Relaxed structures from a DFT study of interstitial H near the interface of pseudomorphic Si0.5Ge0.5 on Si(001)

They can include metastable forms and reference structures, such as a clean host or a free molecule. Learned potentials proposed many of the starting structures, and made any amorphous part.

A periodic cell (Ge60HSi180, charge +1), relaxed in r2SCAN:
241
Lattice="12.174 0 0 0 12.174 0 0 0 33.1968" pbc="T T T"
Ge 7.913 0.591 0.703
Si 11.594 1.814 0.688
Si 3.049 3.019 0.742
Si 6.678 4.261 0.684
Ge 10.349 5.467 0.68
Ge 1.838 6.667 0.728
Si 5.469 7.96 0.701
Ge 9.121 9.158 0.714
Ge 0.631 10.307 0.713
Si 4.272 11.568 0.738
Ge 0.031 0.017 2.121
Si 3.659 1.205 2.12
Ge 7.257 2.449 2.117
Ge 11.002 3.625 2.109
Si 2.42 4.814 2.12
Ge 6.081 6.106 2.062
Ge 9.792 7.313 2.137
Si 1.234 8.494 2.133
Si 4.899 9.759 2.105
Si 8.487 10.958 2.135
Si 1.869 0.612 3.519
Si 5.452 1.789 3.522
Ge 9.133 3.039 3.526
Si 0.632 4.255 3.525
Ge 4.236 5.473 3.504
Ge 7.907 6.725 3.53
Si 11.641 7.877 3.523
Ge 3.063 9.146 3.513
Si 6.689 10.36 3.515
Ge 10.324 11.554 3.513
Ge 1.232 2.426 4.944
Ge 4.871 3.618 4.943
Si 0.031 6.063 4.89
Si 3.655 7.303 4.902
Si 7.296 8.559 4.896
Ge 11 9.699 4.907
Si 2.475 11.002 4.905
Si 6.09 12.17 4.901
Ge 9.733 1.21 4.991
Ge 8.504 4.87 4.964
Si 7.859 0.615 6.325
Ge 10.401 5.475 6.344
Ge 1.852 6.659 6.309
Ge 5.485 7.899 6.283
Ge 9.13 9.087 6.319
Ge 0.654 10.418 6.328
Si 4.276 11.595 6.275
Si 11.584 1.814 6.371
Si 3.046 3.055 6.36
Si 6.694 4.218 6.351
Ge 3.669 1.215 7.735
Si 7.272 2.413 7.712
Si 11.002 3.626 7.719
Si 2.475 4.851 7.74
Ge 6.092 6.051 7.747
Ge 1.216 8.526 7.726
Ge 4.868 9.774 7.688
Ge 8.561 10.985 7.715
Si 0.02 0.037 7.777
Si 9.729 7.277 7.75
Si 1.835 0.619 9.148
Si 5.494 1.863 9.137
Ge 9.139 3.017 9.068
Ge 0.641 4.24 9.145
Si 4.257 5.443 9.144
Si 7.93 6.692 9.115
Ge 6.713 10.364 9.137
Si 10.393 11.545 9.129
Ge 11.539 7.906 9.164
Ge 3.055 9.146 9.159
Ge 9.751 1.182 10.532
Si 4.845 3.639 10.526
Ge 8.524 4.868 10.505
Si 0.056 6.085 10.54
Si 10.927 9.751 10.541
Si 2.433 10.994 10.51
Ge 6.119 0.058 10.558
Si 1.284 2.418 10.554
Ge 3.674 7.265 10.57
Ge 7.324 8.496 10.553
Ge 11.62 1.805 11.942
Si 3.065 3.048 11.949
Ge 6.675 4.223 11.943
Ge 10.385 5.513 11.911
Si 9.135 9.18 11.947
Ge 0.621 10.346 11.896
Ge 4.234 11.6 11.938
Si 7.949 0.618 11.983
Si 1.836 6.638 11.954
Si 5.504 7.882 11.956
Si 3.668 1.256 13.338
Si 2.452 4.85 13.35
Ge 1.231 8.482 13.328
Ge 4.897 9.725 13.327
Si 8.561 10.983 13.336
Si 0.044 12.144 13.329
Si 7.337 2.413 13.353
Ge 11.001 3.679 13.359
Ge 6.068 6.077 13.4
Ge 9.701 7.34 13.355
Ge 1.853 0.61 14.73
Si 9.108 3.137 14.704
Si 0.655 4.286 14.748
Si 10.421 11.5 14.675
Ge 5.492 1.84 14.768
Si 4.226 5.455 14.783
Si 7.915 6.663 14.778
Ge 11.55 7.947 14.79
Ge 3.075 9.071 14.781
Ge 6.747 10.364 14.762
Ge 10.085 1.34 15.89
Ge 1.274 2.48 16.168
Si 4.877 3.676 16.168
Si 8.528 4.875 16.171
Ge 0.023 6.073 16.185
Si 3.659 7.247 16.191
Ge 7.312 8.482 16.188
Si 10.947 9.778 16.192
Ge 2.427 10.934 16.188
Si 6.013 12.147 16.169
H 8.83 0.78 16.83
Si 6.696 4.273 17.528
Si 11.643 1.858 17.605
Si 3.105 3.061 17.577
Si 10.336 5.466 17.554
Si 1.854 6.693 17.581
Si 5.455 7.884 17.566
Si 9.146 9.131 17.561
Si 0.581 10.34 17.57
Si 4.248 11.548 17.587
Si 7.617 0.501 17.773
Si 3.654 1.215 18.932
Si 10.942 3.663 18.935
Si 2.447 4.866 18.939
Si 6.09 6.076 18.929
Si 9.749 7.299 18.92
Si 1.212 8.515 18.927
Si 4.86 9.714 18.93
Si 12.169 12.161 18.933
Si 7.267 2.481 18.962
Si 8.504 10.888 18.992
Si 1.822 0.607 20.292
Si 5.455 1.826 20.321
Si 9.13 3.033 20.301
Si 0.61 4.256 20.29
Si 4.268 5.471 20.3
Si 7.918 6.69 20.282
Si 11.568 7.899 20.29
Si 3.033 9.126 20.293
Si 6.664 10.305 20.329
Si 10.342 11.569 20.303
Si 10.955 9.729 21.648
Si 9.731 1.211 21.666
Si 1.211 2.431 21.653
Si 4.86 3.655 21.676
Si 8.521 4.868 21.651
Si 0.002 6.079 21.655
Si 3.651 7.299 21.653
Si 7.3 8.49 21.675
Si 2.431 10.953 21.653
Si 6.082 12.163 21.661
Si 7.907 0.597 23.022
Si 11.563 1.822 23.017
Si 3.032 3.039 23.022
Si 6.698 4.256 23.018
Si 10.349 5.47 23.013
Si 1.826 6.689 23.014
Si 5.47 7.897 23.025
Si 9.132 9.121 23.016
Si 0.605 10.343 23.011
Si 4.253 11.56 23.018
Si 3.647 1.213 24.376
Si 7.304 2.428 24.377
Si 10.955 3.647 24.377
Si 2.43 4.866 24.379
Si 6.085 6.075 24.384
Si 9.741 7.295 24.375
Si 1.215 8.516 24.371
Si 4.868 9.732 24.374
Si 8.521 10.945 24.378
Si 12.17 12.167 24.374
Si 1.822 0.605 25.733
Si 5.476 1.82 25.733
Si 9.131 3.034 25.736
Si 0.605 4.259 25.738
Si 4.258 5.466 25.738
Si 7.915 6.687 25.736
Si 11.565 7.908 25.735
Si 3.041 9.124 25.73
Si 6.693 10.338 25.734
Si 10.346 11.559 25.736
Si 9.74 1.21 27.098
Si 1.218 2.433 27.094
Si 4.871 3.642 27.097
Si 8.523 4.86 27.097
Si -0.001 6.085 27.099
Si 3.649 7.297 27.089
Si 7.304 8.513 27.093
Si 10.956 9.734 27.096
Si 2.435 10.952 27.088
Si 6.086 12.167 27.09
Si 5.476 7.9 28.446
Si 0.612 10.346 28.448
Si 4.26 11.559 28.448
Si 7.909 0.601 28.451
Si 11.57 1.821 28.454
Si 3.045 3.038 28.454
Si 6.697 4.249 28.456
Si 10.348 5.471 28.456
Si 1.828 6.694 28.455
Si 9.127 9.126 28.455
Si 3.653 1.211 29.81
Si 7.302 2.422 29.818
Si 10.963 3.645 29.815
Si 2.442 4.868 29.812
Si 6.082 6.076 29.81
Si 9.733 7.297 29.812
Si 1.221 8.526 29.81
Si 4.87 9.729 29.799
Si 8.521 10.955 29.814
Si 0.014 12.172 29.812
Si 1.84 0.6 31.182
Si 5.469 1.821 31.178
Si 9.134 3.031 31.169
Si 0.623 4.249 31.169
Si 4.263 5.474 31.182
Si 7.902 6.69 31.17
Si 11.564 7.913 31.158
Si 3.052 9.128 31.169
Si 6.687 10.343 31.163
Si 10.358 11.567 31.161
Si 9.771 1.215 32.53
Si 1.241 2.429 32.543
Si 4.852 3.642 32.548
Si 8.491 4.85 32.515
Si 0.011 6.086 32.498
Si 3.673 7.313 32.532
Si 7.283 8.518 32.523
Si 10.96 9.741 32.509
Si 2.477 10.952 32.54
Si 6.061 12.159 32.525

A periodic cell (Ge60HSi180, charge +1), relaxed in r2SCAN:
241
Lattice="12.174 0 0 0 12.174 0 0 0 33.1968" pbc="T T T"
Ge 7.912 0.598 0.703
Si 11.594 1.822 0.688
Si 3.05 3.027 0.743
Si 6.68 4.268 0.685
Ge 10.35 5.474 0.68
Ge 1.837 6.674 0.727
Si 5.467 7.968 0.701
Ge 9.118 9.165 0.713
Ge 0.629 10.315 0.712
Si 4.269 11.575 0.737
Ge 0.029 0.028 2.123
Si 3.658 1.213 2.122
Ge 7.256 2.458 2.12
Ge 11.003 3.635 2.112
Si 2.42 4.824 2.122
Ge 6.08 6.114 2.063
Ge 9.789 7.322 2.138
Si 1.231 8.502 2.132
Si 4.895 9.767 2.106
Si 8.483 10.966 2.136
Si 1.869 0.621 3.522
Si 5.451 1.796 3.525
Ge 9.135 3.045 3.528
Si 0.636 4.263 3.53
Ge 4.239 5.481 3.509
Ge 7.908 6.732 3.534
Si 11.642 7.883 3.526
Ge 3.061 9.152 3.515
Si 6.686 10.367 3.518
Ge 10.323 11.561 3.514
Si 6.087 0.004 4.906
Ge 4.871 3.626 4.948
Si 0.031 6.072 4.895
Si 3.654 7.312 4.905
Si 7.291 8.568 4.899
Ge 10.997 9.707 4.909
Si 2.47 11.01 4.906
Ge 9.732 1.218 4.997
Ge 1.233 2.436 4.951
Ge 8.506 4.878 4.97
Si 7.858 0.621 6.33
Ge 1.856 6.666 6.317
Ge 5.486 7.906 6.293
Ge 9.132 9.093 6.324
Ge 0.653 10.426 6.335
Si 4.272 11.6 6.278
Si 11.585 1.822 6.377
Si 3.047 3.064 6.369
Si 6.696 4.223 6.355
Ge 10.405 5.48 6.352
Ge 3.666 1.221 7.741
Si 7.273 2.42 7.719
Si 11.004 3.632 7.73
Ge 1.214 8.534 7.732
Ge 4.862 9.782 7.694
Ge 8.558 10.992 7.72
Si 0.015 0.044 7.784
Si 2.476 4.862 7.753
Ge 6.094 6.057 7.752
Si 9.73 7.284 7.755
Si 5.491 1.868 9.141
Ge 9.139 3.02 9.077
Si 7.936 6.693 9.121
Ge 6.713 10.37 9.146
Si 10.392 11.552 9.14
Si 1.833 0.626 9.158
Ge 0.643 4.245 9.158
Si 4.261 5.455 9.154
Ge 11.545 7.911 9.175
Ge 3.056 9.156 9.176
Ge 9.745 1.187 10.544
Si 4.841 3.647 10.528
Ge 8.529 4.875 10.516
Si 10.929 9.757 10.547
Si 2.419 11.002 10.526
Ge 6.12 0.066 10.563
Si 1.28 2.421 10.57
Si 0.052 6.09 10.554
Ge 3.68 7.281 10.586
Ge 7.325 8.498 10.552
Ge 6.67 4.23 11.938
Ge 10.39 5.501 11.933
Si 9.139 9.175 11.947
Ge 0.613 10.366 11.929
Si 7.945 0.622 12.002
Ge 11.614 1.81 11.96
Si 3.068 3.052 11.961
Si 1.84 6.647 11.963
Si 5.519 7.898 11.977
Ge 4.238 11.609 11.953
Ge 1.23 8.491 13.337
Ge 4.898 9.744 13.35
Si 8.564 10.97 13.332
Si 3.661 1.256 13.353
Si 7.328 2.434 13.354
Ge 10.975 3.665 13.39
Si 2.443 4.856 13.357
Ge 6.069 6.08 13.403
Ge 9.707 7.341 13.358
Si 0.004 12.155 13.366
Ge 1.843 0.626 14.744
Si 9.097 3.086 14.736
Si 10.374 11.536 14.719
Ge 5.51 1.831 14.793
Si 0.647 4.275 14.753
Si 4.219 5.46 14.782
Si 7.919 6.658 14.78
Ge 11.555 7.95 14.803
Ge 3.084 9.081 14.802
Ge 6.77 10.401 14.801
Ge 9.769 1.231 16.049
Si 6.152 0.035 16.225
Ge 1.229 2.475 16.191
Si 4.862 3.682 16.165
Si 8.52 4.863 16.164
Ge 0.015 6.067 16.188
Si 3.663 7.249 16.2
Ge 7.324 8.484 16.183
Si 10.96 9.789 16.185
Ge 2.475 10.965 16.191
Si 11.549 1.824 17.541
Si 6.674 4.293 17.524
Si 3.085 3.06 17.567
Si 10.328 5.446 17.555
Si 1.847 6.693 17.581
Si 5.462 7.9 17.569
Si 9.166 9.108 17.566
Si 0.608 10.358 17.574
Si 4.34 11.591 17.592
Si 8.15 0.682 17.761
H 9.38 1.139 18.631
Si 3.635 1.222 18.93
Si 10.913 3.627 18.918
Si 2.433 4.863 18.936
Si 6.079 6.091 18.931
Si 9.75 7.279 18.92
Si 1.208 8.52 18.924
Si 4.857 9.729 18.929
Si 12.134 12.172 18.914
Si 7.221 2.511 18.951
Si 8.503 10.86 18.965
Si 1.797 0.606 20.275
Si 5.438 1.835 20.308
Si 9.081 3.062 20.295
Si 0.585 4.246 20.271
Si 4.254 5.477 20.296
Si 7.912 6.695 20.284
Si 11.564 7.901 20.288
Si 3.027 9.133 20.286
Si 6.668 10.316 20.309
Si 10.327 11.532 20.295
Si 6.08 0 21.645
Si 9.705 1.212 21.625
Si 1.199 2.432 21.64
Si 12.169 6.075 21.643
Si 3.646 7.309 21.648
Si 2.42 10.962 21.642
Si 4.853 3.663 21.668
Si 8.517 4.884 21.664
Si 7.3 8.505 21.663
Si 10.961 9.727 21.659
Si 7.906 0.604 23.011
Si 11.543 1.82 22.991
Si 3.024 3.043 23.011
Si 6.69 4.265 23.018
Si 10.346 5.484 23.016
Si 1.82 6.691 23.005
Si 5.471 7.903 23.016
Si 9.13 9.124 23.014
Si 0.609 10.341 23.015
Si 4.252 11.567 23.001
Si 12.159 0.001 24.361
Si 3.642 1.217 24.364
Si 7.298 2.434 24.369
Si 10.945 3.647 24.362
Si 2.423 4.87 24.371
Si 6.075 6.083 24.381
Si 9.737 7.305 24.38
Si 1.215 8.517 24.372
Si 4.863 9.74 24.363
Si 8.515 10.952 24.369
Si 1.816 0.612 25.721
Si 5.471 1.824 25.724
Si 9.126 3.04 25.729
Si 0.598 4.261 25.727
Si 4.25 5.473 25.734
Si 7.909 6.691 25.733
Si 11.563 7.917 25.736
Si 3.041 9.128 25.726
Si 6.689 10.345 25.726
Si 10.341 11.565 25.729
Si 6.081 0 27.084
Si 9.736 1.217 27.092
Si 1.214 2.439 27.086
Si 4.866 3.648 27.09
Si 8.518 4.865 27.093
Si 12.167 6.088 27.092
Si 3.645 7.304 27.088
Si 7.299 8.521 27.088
Si 10.952 9.744 27.094
Si 2.429 10.96 27.079
Si 7.906 0.608 28.446
Si 11.567 1.828 28.448
Si 3.042 3.045 28.448
Si 5.473 7.906 28.443
Si 9.123 9.133 28.45
Si 0.61 10.355 28.445
Si 4.255 11.567 28.441
Si 6.694 4.254 28.452
Si 10.344 5.477 28.453
Si 1.822 6.699 28.451
Si 0.012 0.007 29.81
Si 3.65 1.219 29.806
Si 7.299 2.429 29.816
Si 10.96 3.652 29.811
Si 2.439 4.875 29.808
Si 6.08 6.083 29.806
Si 9.729 7.306 29.808
Si 1.216 8.533 29.806
Si 4.865 9.737 29.794
Si 8.517 10.963 29.811
Si 1.838 0.608 31.18
Si 5.467 1.828 31.176
Si 9.133 3.038 31.167
Si 0.622 4.256 31.167
Si 4.262 5.48 31.179
Si 7.9 6.697 31.168
Si 11.561 7.921 31.156
Si 3.049 9.134 31.165
Si 6.683 10.351 31.16
Si 10.355 11.575 31.158
Si 9.769 1.224 32.53
Si 1.241 2.439 32.543
Si 4.851 3.651 32.547
Si 8.49 4.858 32.514
Si 0.009 6.094 32.496
Si 3.67 7.321 32.529
Si 7.279 8.526 32.521
Si 10.956 9.751 32.508
Si 2.473 10.96 32.538
Si 6.058 12.167 32.525

A periodic cell (Ge60HSi180, net moment 1 μB), relaxed in r2SCAN:
241
Lattice="12.174 0 0 0 12.174 0 0 0 33.1968" pbc="T T T"
Ge 7.911 0.597 0.704
Si 11.59 1.819 0.687
Si 3.045 3.024 0.743
Si 6.676 4.267 0.685
Ge 10.347 5.472 0.681
Ge 1.835 6.673 0.728
Si 5.467 7.966 0.701
Ge 9.118 9.164 0.714
Ge 0.629 10.313 0.712
Si 4.27 11.575 0.739
Ge 0.023 0.022 2.121
Si 3.651 1.21 2.122
Ge 7.249 2.453 2.118
Ge 10.995 3.629 2.109
Si 2.413 4.819 2.121
Ge 6.073 6.11 2.063
Ge 9.784 7.318 2.138
Si 1.226 8.498 2.133
Si 4.891 9.764 2.106
Si 8.479 10.962 2.135
Si 1.86 0.616 3.52
Si 5.442 1.794 3.524
Ge 9.124 3.044 3.527
Si 0.623 4.26 3.526
Ge 4.227 5.478 3.506
Ge 7.896 6.732 3.532
Si 11.632 7.882 3.523
Ge 3.054 9.15 3.514
Si 6.68 10.365 3.517
Ge 10.315 11.559 3.513
Si 6.075 -0.001 4.904
Ge 1.218 2.429 4.944
Ge 4.857 3.621 4.945
Si 0.018 6.066 4.891
Si 3.642 7.307 4.904
Si 7.281 8.564 4.9
Ge 10.986 9.702 4.908
Si 2.46 11.003 4.907
Ge 9.719 1.213 4.992
Ge 8.49 4.875 4.965
Si 7.844 0.618 6.327
Ge 10.385 5.481 6.345
Ge 1.837 6.662 6.31
Ge 5.468 7.905 6.29
Ge 9.115 9.093 6.322
Ge 0.637 10.42 6.332
Si 4.259 11.596 6.276
Si 11.568 1.818 6.372
Si 3.03 3.057 6.362
Si 6.679 4.222 6.352
Ge 3.646 1.214 7.737
Si 7.254 2.416 7.713
Si 10.979 3.629 7.718
Si 2.454 4.851 7.741
Ge 6.074 6.053 7.749
Ge 1.194 8.524 7.731
Ge 4.844 9.778 7.697
Ge 8.541 10.989 7.72
Si 12.171 0.039 7.778
Si 9.712 7.281 7.753
Si 5.472 1.861 9.134
Ge 9.119 3.017 9.072
Ge 0.616 4.243 9.145
Si 4.236 5.444 9.142
Si 7.913 6.694 9.116
Ge 6.691 10.368 9.142
Si 10.371 11.55 9.134
Si 1.808 0.621 9.151
Ge 11.519 7.905 9.173
Ge 3.024 9.152 9.169
Ge 9.725 1.184 10.541
Si 4.819 3.635 10.519
Ge 8.505 4.871 10.508
Si 10.906 9.754 10.543
Si 2.39 10.998 10.523
Ge 6.095 0.062 10.564
Si 1.246 2.42 10.554
Si 0.026 6.077 10.551
Ge 3.648 7.263 10.568
Ge 7.303 8.497 10.554
Si 3.029 3.054 11.935
Ge 6.653 4.21 11.931
Ge 10.363 5.49 11.933
Si 9.114 9.181 11.944
Ge 0.575 10.366 11.925
Ge 4.2 11.604 11.935
Si 7.922 0.618 11.994
Ge 11.59 1.807 11.957
Si 1.811 6.638 11.956
Si 5.478 7.882 11.951
Si 3.617 1.263 13.321
Ge 9.682 7.338 13.348
Ge 1.206 8.486 13.327
Ge 4.869 9.725 13.318
Si 8.544 10.977 13.338
Si 7.319 2.421 13.361
Ge 10.946 3.653 13.397
Si 2.421 4.847 13.351
Ge 6.038 6.062 13.376
Si 12.145 12.154 13.372
Ge 1.812 0.617 14.729
Ge 5.444 1.841 14.731
Si 0.624 4.272 14.749
Si 7.887 6.635 14.744
Ge 6.716 10.375 14.743
Si 10.341 11.555 14.738
Si 9.089 3.059 14.765
Si 4.204 5.449 14.776
Ge 11.531 7.947 14.79
Ge 3.051 9.078 14.779
Si 6.033 0.013 16.139
Ge 9.721 1.212 16.145
Ge 7.276 8.457 16.133
Ge 1.211 2.465 16.181
Si 4.855 3.669 16.16
Si 8.507 4.861 16.152
Ge 0 6.068 16.18
Si 3.64 7.246 16.179
Si 10.93 9.79 16.172
Ge 2.424 10.951 16.187
Si 7.824 0.639 17.485
Si 6.685 4.265 17.524
Si 10.313 5.457 17.548
Si 9.12 9.079 17.493
Si 11.546 1.835 17.57
Si 3.073 3.056 17.56
Si 1.836 6.692 17.571
Si 5.44 7.883 17.55
Si 0.566 10.347 17.564
Si 4.273 11.569 17.561
Si 8.177 10.846 18.659
Si 0.077 0.036 18.917
Si 3.694 1.233 18.915
Si 7.305 2.446 18.905
Si 10.951 3.658 18.926
Si 2.445 4.869 18.928
Si 6.081 6.075 18.911
Si 9.731 7.297 18.911
Si 1.193 8.518 18.914
Si 4.818 9.714 18.905
H 9.429 11.294 19.586
Si 1.879 0.631 20.286
Si 5.502 1.84 20.283
Si 9.132 3.045 20.277
Si 0.613 4.264 20.281
Si 4.267 5.476 20.29
Si 7.907 6.69 20.271
Si 11.557 7.9 20.276
Si 3.007 9.126 20.282
Si 6.613 10.311 20.287
Si 10.684 11.681 20.545
Si 6.099 0.005 21.635
Si 1.229 2.445 21.646
Si 8.527 4.872 21.641
Si 0.007 6.086 21.647
Si 3.655 7.308 21.641
Si 7.313 8.513 21.641
Si 2.445 10.961 21.646
Si 9.76 1.283 21.713
Si 4.881 3.655 21.652
Si 11.01 9.699 21.702
Si 7.919 0.601 23.011
Si 11.596 1.861 23.044
Si 3.053 3.049 23.009
Si 6.707 4.263 23.009
Si 10.355 5.48 23.006
Si 1.836 6.697 23.009
Si 5.485 7.914 23.003
Si 9.133 9.133 23.009
Si 0.649 10.341 23.041
Si 4.275 11.567 23.003
Si 0.011 0.005 24.377
Si 3.661 1.219 24.364
Si 7.315 2.435 24.367
Si 10.977 3.679 24.397
Si 2.445 4.875 24.371
Si 6.097 6.09 24.368
Si 9.75 7.306 24.368
Si 1.249 8.514 24.393
Si 4.884 9.741 24.364
Si 8.534 10.956 24.375
Si 1.838 0.614 25.732
Si 5.487 1.827 25.725
Si 9.142 3.044 25.732
Si 0.627 4.281 25.748
Si 4.272 5.48 25.73
Si 7.924 6.696 25.729
Si 11.577 7.917 25.733
Si 3.07 9.129 25.741
Si 6.705 10.346 25.729
Si 10.359 11.569 25.735
Si 6.094 0 27.085
Si 9.748 1.219 27.095
Si 1.229 2.442 27.091
Si 4.88 3.651 27.088
Si 8.529 4.868 27.091
Si 0.012 6.101 27.104
Si 3.668 7.302 27.095
Si 7.314 8.52 27.09
Si 10.965 9.742 27.093
Si 2.448 10.96 27.087
Si 7.916 0.608 28.448
Si 11.578 1.829 28.45
Si 0.622 10.354 28.445
Si 4.27 11.568 28.447
Si 3.055 3.048 28.45
Si 6.703 4.256 28.453
Si 10.355 5.478 28.452
Si 1.839 6.708 28.459
Si 5.49 7.906 28.45
Si 9.136 9.132 28.452
Si 0.018 0.005 29.809
Si 3.658 1.219 29.808
Si 7.305 2.428 29.815
Si 10.966 3.651 29.812
Si 2.447 4.876 29.811
Si 6.089 6.08 29.812
Si 9.737 7.303 29.811
Si 1.227 8.537 29.813
Si 4.876 9.735 29.799
Si 8.525 10.961 29.811
Si 1.843 0.608 31.18
Si 5.472 1.829 31.178
Si 9.136 3.037 31.167
Si 0.625 4.256 31.167
Si 4.266 5.481 31.183
Si 7.907 6.695 31.172
Si 11.567 7.92 31.157
Si 3.057 9.137 31.17
Si 6.691 10.349 31.163
Si 10.361 11.573 31.159
Si 9.769 1.22 32.528
Si 1.239 2.435 32.542
Si 4.85 3.648 32.549
Si 8.491 4.853 32.516
Si 0.01 6.091 32.497
Si 3.672 7.319 32.533
Si 7.282 8.523 32.523
Si 10.959 9.746 32.508
Si 2.477 10.96 32.54
Si 6.06 12.165 32.525
